Relaxed surfaces of Sr5Rh16O32 (Cm)

Miller indices refer to the conventional cell with roughly a = 10.6 Å, b = 12.3 Å, c = 11.5 Å, beta = 90.0°. A slab's termination, or an adsorbate's site, needn't be the most stable one. Unless it was free, the lattice is the bulk crystal's, which may come from another functional.

A (130) slab (96 O, 48 Rh and 15 Sr atoms, net moment 0.2 μB), relaxed in r2SCAN with the first 64 atoms held:
159
Lattice="11.3916 0 0 -0.1045 17.0952 0 0 0 27.8111" pbc="T T F"
O 1.975 4.436 11.706
Rh 8.583 4.377 11.699
Sr 5.597 4.539 11.658
O 9.445 16.793 11.84
Rh 2.778 16.854 11.838
O 7.437 12.073 12.041
O 3.779 12.195 11.994
Rh 8.476 7.403 12.186
O 1.807 7.46 12.17
O 9.43 2.706 12.338
Rh 2.832 2.78 12.342
O 7.373 15.144 12.532
O 3.842 15.174 12.47
O 1.9 10.523 12.637
Rh 8.491 10.459 12.662
Rh 2.847 5.83 12.806
O 9.515 5.783 12.846
O 7.527 1.045 13
O 3.9 1.163 12.953
O 1.792 13.545 13.127
Rh 8.482 13.459 13.16
Sr 5.728 8.712 13.334
O 9.45 8.792 13.303
Rh 2.778 8.858 13.278
O 7.442 4.096 13.437
O 3.912 4.16 13.463
Rh 8.514 16.519 13.634
O 1.906 16.557 13.588
Sr 5.527 16.666 13.555
Rh 2.769 11.911 13.742
O 9.451 11.814 13.76
Sr -0.042 7.187 13.921
O 3.852 7.224 13.907
O 7.442 7.111 13.95
Rh 8.552 2.425 14.102
O 1.862 2.51 14.069
Rh 2.763 14.902 14.227
O 9.36 14.85 14.279
O 3.879 10.229 14.377
O 7.41 10.192 14.442
O 1.831 5.571 14.543
Rh 8.485 5.487 14.575
Rh 2.839 0.886 14.707
O 9.521 0.802 14.759
O 7.458 13.174 14.902
O 3.831 13.292 14.858
O 1.807 8.563 15.037
Rh 8.476 8.511 15.064
O 9.381 3.842 15.208
Rh 2.769 3.886 15.192
Sr 5.761 3.722 15.255
O 7.376 16.236 15.341
O 3.844 16.307 15.363
Rh 8.549 11.546 15.519
O 1.941 11.605 15.527
Sr 5.562 11.708 15.479
Rh 2.847 6.928 15.659
O 9.515 6.866 15.661
O 3.849 2.268 15.814
O 7.507 2.146 15.861
O 1.772 14.628 15.991
Rh 8.441 14.572 16.007
Rh 2.798 9.948 16.162
O 9.395 9.875 16.158
O 7.526 1.866 7.821
O 1.984 14.346 7.936
O 7.641 4.94 8.258
Rh 8.558 0.277 8.441
O 1.719 0.293 8.499
Rh 2.825 12.779 8.624
Rh 8.441 3.32 8.846
O 1.981 3.361 8.845
O 7.504 7.988 8.793
Rh 2.66 15.774 8.982
O 3.932 11.244 9.25
O 9.495 15.845 9.168
O 2.002 6.37 9.34
O 7.517 10.951 9.275
Sr 5.733 1.534 9.423
Rh 2.66 1.71 9.444
Rh 8.383 6.326 9.35
O 9.491 1.635 9.479
Sr 5.542 9.53 9.474
O 3.777 14.145 9.619
Rh 8.491 9.33 9.845
O 1.943 9.368 9.847
O 7.457 13.987 9.781
Rh 2.758 4.725 9.925
O 9.431 4.699 9.916
O 3.844 0.093 10.03
O 7.393 17.022 10.059
O 1.802 12.408 10.239
Sr 11.373 0.02 10.264
Rh 8.416 12.341 10.326
Rh 2.691 7.742 10.415
O 9.432 7.658 10.432
O 3.94 3.065 10.515
O 7.467 3.028 10.572
Rh 8.435 15.368 10.717
O 1.766 15.497 10.733
O 9.433 10.723 10.931
Rh 2.802 10.772 10.857
O 3.861 6.118 11.025
O 7.504 6.015 11.072
Rh 8.501 1.343 11.248
O 1.882 1.407 11.246
Sr 5.635 13.648 11.261
Rh 2.704 13.813 11.382
O 9.367 13.76 11.395
O 3.896 9.121 11.504
O 7.433 9.06 11.487
O 3.91 5.262 16.323
O 7.443 5.222 16.392
Rh 8.543 0.539 16.475
O 1.94 0.58 16.484
O 9.45 12.935 16.645
Rh 2.821 13 16.611
O 7.506 8.183 16.846
O 3.852 8.305 16.795
O 1.922 3.603 16.983
Rh 8.576 3.577 17.025
O 9.392 15.966 17.139
Rh 2.787 16.051 17.133
Sr 5.74 15.872 17.164
O 7.373 11.243 17.297
O 3.859 11.339 17.317
O 1.967 6.638 17.439
O 9.547 1.919 17.526
Rh 2.953 1.977 17.526
Rh 8.758 6.547 17.459
Sr 5.654 6.74 17.469
Sr -0.062 14.391 17.619
O 3.846 14.395 17.744
O 7.434 14.238 17.8
O 9.608 4.931 17.932
Rh 8.553 9.576 17.935
O 1.882 9.653 17.909
O 4.084 0.332 18.041
Rh 2.932 5.006 18.032
O 7.461 0.255 18.36
Rh 8.558 12.626 18.406
O 1.796 12.747 18.369
Rh 2.923 8.044 18.511
O 3.862 3.368 18.627
O 9.357 7.957 18.554
O 7.576 3.093 18.661
O 1.817 15.555 18.74
Rh 8.544 15.613 18.907
Rh 2.826 11.051 18.985
O 3.861 6.403 19.085
O 9.191 10.967 19.067
Rh 8.746 1.489 19.245
Sr 5.605 1.905 19.154
Sr 5.707 11.085 19.189
Rh 2.877 14.013 19.401
O 9.559 14.009 19.357
O 3.917 9.479 19.486
O 9.368 17.009 19.946
O 3.914 12.443 19.999

A (101) slab (96 O, 48 Rh and 15 Sr atoms, net moment 1 μB), relaxed in r2SCAN with the first 53 atoms held:
159
Lattice="12.2812 0 0 0 15.5343 0 0 0 26.4969" pbc="T T F"
O 1.536 9.192 11.62
O 4.598 9.219 11.621
O 7.683 9.219 11.621
O 10.745 9.192 11.62
Rh 0 10.521 11.623
Rh 3.083 10.523 11.65
Rh 6.141 10.482 11.6
Rh 9.198 10.523 11.65
O 1.519 11.929 11.732
O 4.626 11.916 11.744
O 7.655 11.916 11.744
O 10.763 11.929 11.732
Sr 3.078 13.83 12.167
Sr 9.204 13.83 12.167
O 0 0.741 12.303
O 6.141 0.72 12.281
O 3.066 0.756 12.317
O 9.215 0.756 12.317
Rh 4.599 2.094 12.328
Rh 7.682 2.094 12.328
O 0 3.351 12.262
O 3.087 3.367 12.316
O 6.141 3.417 12.343
O 9.194 3.367 12.316
Rh 1.542 2.113 12.368
Rh 10.739 2.113 12.368
O 0 7.419 13.542
O 6.141 7.487 13.621
Rh 4.611 8.735 13.561
Rh 7.67 8.735 13.561
Rh 1.529 8.753 13.607
Rh 10.752 8.753 13.607
O 0 10.105 13.634
O 3.073 10.117 13.641
O 6.141 10.083 13.603
O 9.208 10.117 13.641
O 3.055 7.497 13.67
O 9.226 7.497 13.67
Sr 6.141 12.543 13.776
Sr 0 12.564 13.757
O 1.565 14.463 14.192
O 4.579 14.454 14.198
O 7.703 14.454 14.198
O 10.716 14.463 14.192
Rh 0 0.326 14.284
Rh 6.141 0.289 14.263
Rh 3.057 0.359 14.332
Rh 9.224 0.359 14.332
O 1.512 1.621 14.308
O 10.769 1.621 14.308
O 4.632 1.654 14.315
O 7.649 1.654 14.315
Sr 6.141 3.625 14.897
O 1.551 12.924 7.755
O 4.592 12.926 7.756
O 7.689 12.926 7.756
O 10.73 12.924 7.755
Rh 0 14.2 7.776
Rh 6.141 14.206 7.779
O 1.521 0.021 7.924
O 4.614 0.026 7.923
O 7.667 0.026 7.923
O 10.761 0.021 7.924
Rh 3.07 14.237 7.852
Rh 9.211 14.237 7.852
Sr 3.062 1.882 8.186
Sr 9.219 1.882 8.186
O 3.079 6.817 8.316
O 6.141 6.845 8.346
O 9.202 6.817 8.316
O 0 4.347 8.368
O 3.087 4.328 8.368
O 9.195 4.328 8.368
O 6.141 4.357 8.386
Rh 1.543 5.69 8.455
Rh 4.62 5.729 8.488
Rh 7.662 5.729 8.488
Rh 10.739 5.69 8.455
O 0 6.873 8.479
O 0 11.07 9.694
O 6.141 11.092 9.702
Rh 1.528 12.35 9.678
Rh 4.615 12.358 9.681
Rh 7.667 12.358 9.681
Rh 10.753 12.35 9.678
O 0 13.711 9.68
O 3.069 13.729 9.727
O 6.141 13.726 9.686
O 9.212 13.729 9.727
O 3.076 11.11 9.755
O 9.205 11.11 9.755
Sr 0 0.666 9.876
Sr 6.141 0.689 9.854
O 1.568 2.536 10.288
O 4.56 2.545 10.286
O 7.721 2.545 10.286
O 10.713 2.536 10.288
Rh 0 3.883 10.339
Rh 3.082 3.938 10.401
Rh 6.141 3.915 10.355
Rh 9.199 3.938 10.401
O 1.505 5.234 10.378
O 4.623 5.206 10.389
O 7.658 5.206 10.389
O 10.776 5.234 10.378
Sr 0 7.276 10.999
Rh 0 6.891 15.533
Rh 6.141 6.944 15.548
O 1.549 5.628 15.565
O 4.602 5.622 15.566
O 7.679 5.622 15.566
O 10.732 5.628 15.565
Rh 3.055 6.94 15.589
Rh 9.226 6.94 15.589
O 1.503 8.298 15.649
O 4.636 8.318 15.646
O 7.645 8.318 15.646
O 10.779 8.298 15.649
Sr 3.061 10.183 16.067
Sr 9.221 10.183 16.067
O 0 12.648 16.218
O 6.141 12.652 16.217
Rh 1.557 14.004 16.226
Rh 10.724 14.004 16.226
O 0 15.337 16.229
O 6.141 15.273 16.175
O 3.071 12.667 16.266
O 9.21 12.667 16.266
Rh 4.599 14.028 16.256
Rh 7.682 14.028 16.256
O 3.063 15.311 16.254
O 9.218 15.311 16.254
O 6.141 3.964 17.423
Rh 1.538 5.127 17.473
Rh 10.744 5.127 17.473
Rh 4.588 5.158 17.489
Rh 7.693 5.158 17.489
O 3.067 4.026 17.65
O 9.214 4.026 17.65
O 0 6.514 17.554
O 3.045 6.499 17.571
O 6.141 6.529 17.577
O 9.236 6.499 17.571
O 0 3.993 17.677
Sr 0 8.967 17.711
Sr 6.141 8.995 17.717
O 1.541 10.825 18.02
O 4.576 10.837 18.009
O 7.705 10.837 18.009
O 10.74 10.825 18.02
Rh 0 12.123 18.099
Rh 6.141 12.156 18.097
Rh 3.08 12.183 18.175
Rh 9.201 12.183 18.175
O 4.628 13.473 18.196
O 7.653 13.473 18.196
O 1.509 13.565 18.246
O 10.773 13.565 18.246
Sr 0 15.411 18.509

A (22-1) slab (96 O, 48 Rh and 15 Sr atoms, net moment 0.3 μB), relaxed in r2SCAN with the first 53 atoms held:
159
Lattice="8.1234 0 0 -1.0623 24.1976 0 0 0 26.0675" pbc="T T F"
O 5.873 7.794 11.533
Rh 4.142 8.875 11.495
O 2.374 9.767 11.509
O 1.287 19.891 11.528
Rh -0.462 20.93 11.497
O 5.914 21.967 11.485
O 2.891 4.045 11.734
O 6.413 16.14 11.718
O 6.379 1.852 11.784
Rh 4.632 2.906 11.774
O 1.771 13.967 11.768
Rh 0.059 14.999 11.757
Sr 7.048 24.186 12.081
Rh 7.011 9.257 12.418
O 5.269 10.23 12.441
Rh 2.438 21.35 12.402
O 0.662 22.353 12.421
O 0.613 8.066 12.493
O 4.135 20.166 12.487
O 5.776 4.341 12.647
O 1.188 16.439 12.643
O 1.129 2.185 12.696
Rh 7.534 3.266 12.682
O 4.667 14.385 12.669
Rh 2.927 15.319 12.682
Sr 2.442 6.384 12.804
Sr 5.955 18.478 12.783
Sr 6.905 6.395 13.28
Sr 2.301 18.497 13.289
O 3.556 8.451 13.429
Rh 1.81 9.555 13.396
O 0.06 10.501 13.417
O 7.085 20.521 13.438
Rh 5.331 21.611 13.398
O 3.615 22.592 13.396
O 0.601 4.713 13.601
O 4.117 16.81 13.59
O 4.053 2.542 13.652
Rh 2.315 3.518 13.673
O -0.533 14.627 13.675
Rh 5.839 15.656 13.652
O 6.452 8.731 14.342
Rh 4.692 9.874 14.313
O 2.983 10.897 14.305
Rh 0.105 21.937 14.334
O 6.505 23.018 14.281
O 1.864 20.83 14.352
O 6.99 17.104 14.545
O 6.97 3.005 14.56
Rh 5.19 3.9 14.581
O 3.454 4.968 14.551
O 2.354 15.111 14.578
Rh 0.611 16.045 14.583
O 2.382 6.588 7.699
Rh 0.748 7.594 7.692
O 5.902 18.688 7.74
O 2.495 20.416 7.75
O 7.215 8.535 7.8
Rh 4.231 19.773 7.765
O 2.88 0.705 7.989
O 6.414 12.647 8.045
Rh 1.174 1.595 8.076
O 7.654 2.74 8.089
Rh 4.692 13.641 8.095
O 3.065 14.777 8.105
Sr -0.104 10.862 8.613
Rh 3.573 7.878 8.687
O 1.813 9.029 8.715
Rh 7.11 19.919 8.71
O 5.426 21.006 8.685
O 5.2 6.676 8.848
O 5.825 15.034 8.82
O 2.318 2.954 8.853
Sr 7.064 4.995 8.947
Sr 2.475 17.059 8.911
O 0.626 18.704 8.892
Rh 4.066 1.76 8.995
Rh -0.547 13.919 8.972
O 5.723 0.843 9.121
O 1.117 12.895 9.083
Sr 3.392 5.043 9.42
Sr 6.918 17.116 9.41
Rh 6.456 8.093 9.597
O 4.783 9.179 9.591
O 3.667 19.132 9.566
Rh 1.846 20.204 9.578
O 0.183 21.257 9.608
O 0.125 7 9.662
Rh 6.915 2.159 9.829
O 5.241 3.359 9.785
Rh 2.341 14.201 9.849
O 0.668 15.435 9.803
O 0.567 1.171 9.895
O 4.115 13.254 9.897
O 2.987 7.396 10.513
O 7.627 9.508 10.516
O 6.524 19.48 10.541
Rh 4.767 20.602 10.543
O 3.032 21.544 10.517
Rh 1.229 8.467 10.555
O -0.036 3.629 10.743
O 3.476 15.683 10.743
Rh 1.728 2.604 10.812
O 6.996 13.695 10.823
Rh 5.246 14.671 10.806
O 3.447 1.586 10.861
O 1.273 23.291 15.195
O 1.276 9.195 15.331
Rh 7.628 10.179 15.279
O 5.878 11.206 15.257
O 4.776 21.279 15.343
Rh 3.023 22.318 15.256
Rh -0.021 4.283 15.533
O 6.339 5.391 15.531
Rh 3.503 16.391 15.536
O 1.75 17.493 15.542
O 1.718 3.341 15.558
O 5.243 15.365 15.58
Sr 6.907 13.504 15.843
Rh 2.456 10.693 16.24
O 0.631 11.651 16.189
Rh 5.932 22.787 16.226
O 4.161 23.735 16.152
O 4.081 9.446 16.294
O -0.506 21.563 16.306
O 4.566 3.606 16.479
Rh 2.905 4.665 16.507
O 1.086 5.74 16.525
O -0.055 15.679 16.479
Rh 6.409 16.817 16.493
O 4.611 17.871 16.518
Sr 5.954 7.768 16.675
Sr 1.356 19.881 16.68
O 3.671 11.957 16.942
O -0.987 24.079 16.957
Rh 5.302 10.989 17.137
Rh 0.67 23.182 17.07
O 4.126 6.163 17.182
Sr 2.282 7.805 17.155
O -0.469 18.279 17.203
Sr 5.809 19.95 17.185
O 2.421 21.991 17.224
O 7.046 9.853 17.274
O 7.44 3.865 17.39
Rh 5.76 4.953 17.363
O 2.86 15.983 17.395
Rh 1.168 17.065 17.382
O 2.931 0.066 18.036
O 1.731 10.05 17.951
Rh 0.102 11.191 18.013
O 6.55 12.267 17.953
O 5.203 22.223 17.976
Rh 3.57 23.369 17.961
O 2.248 4.461 18.335
Rh 0.509 5.092 18.318
O 6.97 6.192 18.328
O 5.769 16.563 18.311
Rh 4.037 17.238 18.317
O 2.354 18.31 18.335

A (22-1) slab (96 O, 48 Rh and 15 Sr atoms, net moment 2.5 μB), relaxed in r2SCAN with the first 65 atoms held:
159
Lattice="8.1234 0 0 -1.0623 24.1976 0 0 0 27.0382" pbc="T T F"
O 5.873 7.794 11.533
Rh 4.142 8.875 11.495
O 2.374 9.767 11.509
O 1.287 19.891 11.528
Rh -0.462 20.93 11.497
O 5.914 21.967 11.485
O 2.891 4.045 11.734
O 6.413 16.14 11.718
O 6.379 1.852 11.784
Rh 4.632 2.906 11.774
O 1.771 13.967 11.768
Rh 0.059 14.999 11.757
Sr 7.048 24.186 12.081
Rh 7.011 9.257 12.418
O 5.269 10.23 12.441
Rh 2.438 21.35 12.402
O 0.662 22.353 12.421
O 0.613 8.066 12.493
O 4.135 20.166 12.487
O 5.776 4.341 12.647
O 1.188 16.439 12.643
O 1.129 2.185 12.696
Rh 7.534 3.266 12.682
O 4.667 14.385 12.669
Rh 2.927 15.319 12.682
Sr 2.442 6.384 12.804
Sr 5.955 18.478 12.783
Sr 6.905 6.395 13.28
Sr 2.301 18.497 13.289
O 3.556 8.451 13.429
Rh 1.81 9.555 13.396
O 0.06 10.501 13.417
O 7.085 20.521 13.438
Rh 5.331 21.611 13.398
O 3.615 22.592 13.396
O 0.601 4.713 13.601
O 4.117 16.81 13.59
O 4.053 2.542 13.652
Rh 2.315 3.518 13.673
O -0.533 14.627 13.675
Rh 5.839 15.656 13.652
O 6.452 8.731 14.342
Rh 4.692 9.874 14.313
O 2.983 10.897 14.305
Rh 0.105 21.937 14.334
O 6.505 23.018 14.281
O 1.864 20.83 14.352
O 6.99 17.104 14.545
O 6.97 3.005 14.56
Rh 5.19 3.9 14.581
O 3.454 4.968 14.551
O 2.354 15.111 14.578
Rh 0.611 16.045 14.583
O 1.238 9.146 15.313
Rh 7.612 10.186 15.282
O 5.866 11.223 15.27
O 4.762 21.247 15.318
Rh 3.031 22.328 15.28
O 1.263 23.22 15.294
Rh 0.01 4.255 15.542
O 6.364 5.395 15.503
O 1.78 17.498 15.519
O 1.722 3.222 15.553
O 5.268 15.305 15.569
Rh 3.521 16.36 15.559
O 2.368 6.602 7.692
Rh 0.726 7.598 7.696
O 5.909 18.686 7.737
O 7.198 8.549 7.797
Rh 4.233 19.761 7.767
O 2.502 20.439 7.759
O 6.41 12.654 8.042
Rh 4.688 13.647 8.095
O 3.062 14.782 8.105
Sr -0.107 10.869 8.605
Rh 3.553 7.886 8.691
O 1.793 9.034 8.709
Rh 7.11 19.923 8.705
O 5.419 21.005 8.687
O 5.824 15.037 8.823
O 2.454 2.845 8.937
O 5.172 6.693 8.86
Sr 2.47 17.06 8.92
O 0.625 18.709 8.885
O 5.705 0.908 9.009
Rh 4.001 1.66 9.042
Rh -0.549 13.922 8.971
O 1.115 12.896 9.077
Sr 6.945 5.087 9.212
Sr 3.332 5.016 9.419
Sr 6.921 17.118 9.412
Rh 6.442 8.119 9.596
O 4.765 9.193 9.591
O 3.668 19.132 9.57
Rh 1.856 20.205 9.582
O 0.184 21.242 9.612
O 0.114 7.021 9.686
O 5.235 3.416 9.821
Rh 2.34 14.2 9.849
O 0.668 15.435 9.801
Rh 6.936 2.096 9.891
O 4.115 13.254 9.897
O 0.507 1.149 10.043
O 2.973 7.407 10.516
O 7.619 9.525 10.516
O 6.525 19.481 10.537
Rh 4.765 20.603 10.546
O 3.037 21.568 10.514
Rh 1.222 8.481 10.558
O 0.003 3.613 10.728
O 3.477 15.681 10.743
Rh 1.72 2.506 10.777
O 6.995 13.696 10.822
Rh 5.246 14.671 10.808
O 3.483 1.512 10.947
Sr 6.952 13.492 15.87
Rh 2.431 10.651 16.235
O 0.626 11.627 16.205
Rh 5.923 22.762 16.229
O 4.154 23.731 16.185
O 4.07 9.428 16.289
O -0.535 21.531 16.298
O 4.585 3.601 16.469
Rh 2.902 4.617 16.501
O 1.111 5.699 16.527
O 0.007 15.654 16.471
Rh 6.42 16.723 16.477
O 4.665 17.752 16.541
Sr 1.308 19.838 16.634
Sr 5.945 7.747 16.664
O 3.634 11.919 16.972
O -0.994 24.026 16.992
Rh 5.278 10.968 17.138
Rh 0.646 23.102 17.138
O 4.13 6.127 17.179
Sr 2.281 7.782 17.154
O 2.431 21.938 17.239
Rh 5.785 4.938 17.349
O 7.03 9.833 17.26
Sr 5.663 19.942 17.332
O 7.462 3.846 17.389
O 2.903 15.987 17.421
O -0.531 18.206 17.355
Rh 1.197 16.991 17.484
O 1.717 10.021 17.977
Rh 0.089 11.155 18.026
O 6.528 12.212 17.976
O 5.197 22.246 17.988
Rh 3.551 23.343 17.99
O 1.837 24.192 18.11
O 2.444 18.343 18.205
O 2.255 4.393 18.325
Rh 0.528 5.076 18.322
O 6.989 6.183 18.31
O 5.84 16.18 18.298
Rh 4.09 17.285 18.367
O 0.454 16.567 19.209
O 5.351 18.512 19.337
Rh 6.923 17.394 19.391

A (11-1) slab (64 O, 32 Rh and 10 Sr atoms, net moment 0.1 μB), relaxed in r2SCAN with the first 38 atoms held:
106
Lattice="8.1234 0 0 -1.1112 13.9756 0 0 0 28.5036" pbc="T T F"
O 6.364 6.117 11.957
Rh 5.282 11.839 12.092
Rh 0.01 5.03 12.304
Sr 5.906 8.656 12.349
O 7.036 10.8 12.426
O 1.722 4.039 12.594
O 6.457 13.433 12.561
O 1.139 6.655 12.766
Sr 2.252 8.812 12.83
Rh 0.056 12.406 12.905
Rh 2.878 5.588 13.107
O 1.815 11.346 13.223
O 4.619 4.685 13.348
O 1.214 13.902 13.482
O 4.068 7.269 13.577
Rh 2.982 13.039 13.71
Rh 5.791 6.176 13.949
O 4.713 12.009 14.039
O 5.22 0.624 14.253
O 7.541 5.191 14.25
O 6.941 7.811 14.417
Rh 5.851 13.657 14.495
Rh 0.562 6.802 14.74
O -0.547 12.531 14.89
O 2.305 5.902 14.989
O 0.011 1.149 15.119
O 1.731 8.454 15.248
Rh 1.762 0.233 15.356
Rh 3.472 7.369 15.594
Sr 1.282 10.996 15.644
O 2.396 13.155 15.687
O 2.935 1.771 15.867
O 5.219 6.357 15.89
O 4.616 8.987 16.046
Sr 5.745 11.135 16.099
Rh 4.643 0.789 16.152
Rh 6.374 7.961 16.371
O 5.292 13.672 16.49
O 5.364 9.956 7.791
O 0.189 3.386 7.976
Rh 7.016 9.12 8.013
Rh 1.752 2.329 8.126
O 3.401 1.458 8.312
O 0.603 7.845 8.415
O 0.15 10.493 8.549
O 2.97 3.921 8.736
Rh 1.809 9.436 8.902
Sr 2.467 6.347 9.014
Rh 4.635 2.748 9.051
O 3.52 8.467 9.303
O 2.992 11.026 9.322
O 6.335 1.805 9.419
O 5.814 4.37 9.463
Sr 7.023 6.463 9.566
Rh 4.683 10.047 9.589
Rh 7.525 3.276 9.76
O 6.48 8.938 9.917
O 1.136 2.223 10.116
O 5.872 11.644 10.149
Sr 7.947 0.081 10.286
O 0.62 4.92 10.329
Rh -0.498 10.67 10.456
Rh 2.327 3.822 10.685
O 1.242 9.686 10.753
O 4.082 2.903 10.922
O 0.592 12.295 10.95
O 3.433 5.447 11.153
Rh 2.398 11.328 11.218
Rh 5.21 4.468 11.454
O 4.082 10.205 11.615
O 6.96 3.553 11.669
O 3.571 12.818 11.808
Sr 6.935 4.627 16.644
O -0.03 6.925 16.68
O 5.84 2.323 16.756
O -0.557 9.609 16.833
Rh 7.566 1.315 17.019
O 1.215 0.337 17.319
Rh 1.14 8.483 17.25
O 0.566 2.918 17.539
O 2.906 7.557 17.492
O 2.286 10.111 17.716
Rh 2.343 1.964 17.772
Rh 4.027 9.114 18.012
O 4.018 0.869 18.147
O 5.801 8.268 18.252
O 3.514 3.501 18.409
O 5.176 10.87 18.543
Rh 5.235 2.505 18.728
Rh 6.979 9.778 18.869
Sr 4.636 13.319 18.905
O 6.971 1.417 19.005
O 6.465 3.975 18.998
O 0.543 8.79 19.14
O 0.027 11.352 19.181
Rh 0.013 3.063 19.441
Sr 1.076 13.466 19.489
Rh 1.725 10.367 19.567
O 1.742 1.958 19.785
O 3.375 9.301 19.917
O 2.924 11.952 20.049
Rh 2.884 3.477 20.25
O 1.179 4.358 20.155
O 4.511 2.418 20.493
Rh 4.637 10.661 20.452
O 6.299 9.883 20.681
